Relaxed point defects in Zr4AlN2 (Cmcm)

Each is one defect in a periodic cell, named by the atoms that it adds and removes. Nearby atoms may have rearranged, and its site needn't be the most stable one. Unless it was free, the lattice is the bulk crystal's, which may come from another functional.

One interstitial N atom (Al10N21Zr40), relaxed in r2SCAN with the lattice free:
71
Lattice="8.4335 -5.655 0 16.8669 0 0 0 0 11.6548" pbc="T T T"
Zr 16.884 -0.016 0.001
N 8.451 -1.41 0.643
N 5.122 -1.52 0.706
N 11.78 -1.52 0.706
N 15.181 -1.522 0.692
N 18.588 -1.522 0.692
Zr 13.464 -2.95 1.192
Zr 16.884 -2.947 1.203
Zr 20.305 -2.95 1.192
Zr 6.854 -2.969 1.301
Zr 10.048 -2.969 1.301
Al 8.451 -4.728 2.907
Al 11.828 -4.446 2.907
Al 21.941 -4.446 2.907
Al 15.136 -4.341 2.907
Al 18.633 -4.341 2.907
N 8.451 -2.895 2.907
Zr 1.778 -1.006 2.907
Zr 15.124 -1.006 2.907
Zr 5.108 -0.926 2.907
Zr 11.794 -0.926 2.907
Zr 8.451 -0.775 2.907
Zr 6.854 -2.969 4.514
Zr 10.048 -2.969 4.514
Zr 13.464 -2.95 4.622
Zr 16.884 -2.947 4.612
Zr 20.305 -2.95 4.622
N 5.122 -1.52 5.109
N 11.78 -1.52 5.109
N 15.181 -1.522 5.122
N 18.588 -1.522 5.122
N 8.451 -1.41 5.171
Zr 11.816 -5.643 5.827
Zr 15.2 -5.649 5.821
Zr 18.568 -5.649 5.821
Zr 21.953 -5.643 5.827
Zr 16.884 -0.016 5.813
N 6.765 -4.157 6.513
N 10.137 -4.157 6.513
N 13.492 -4.154 6.535
N 16.884 -4.15 6.542
N 20.277 -4.154 6.535
Zr 5.11 -2.7 7.025
Zr 8.451 -2.708 7.007
Zr 11.792 -2.7 7.025
Zr 15.182 -2.712 7.034
Zr 18.586 -2.712 7.034
Zr 10.128 -4.731 8.735
Zr 13.502 -4.732 8.735
Zr 16.884 -4.713 8.735
Zr 20.266 -4.732 8.735
Zr 23.641 -4.731 8.735
Al 3.4 -1.238 8.735
Al 6.782 -1.24 8.735
Al 10.12 -1.24 8.735
Al 13.502 -1.238 8.735
Al 16.884 -1.244 8.735
Zr 5.11 -2.7 10.444
Zr 11.792 -2.7 10.444
Zr 15.182 -2.712 10.435
Zr 18.586 -2.712 10.435
Zr 8.451 -2.708 10.463
N 13.492 -4.154 10.934
N 16.884 -4.15 10.927
N 20.277 -4.154 10.934
N 6.765 -4.157 10.956
N 10.137 -4.157 10.956
Zr 11.816 -5.643 11.642
Zr 15.2 -5.649 11.648
Zr 18.568 -5.649 11.648
Zr 21.953 -5.643 11.642
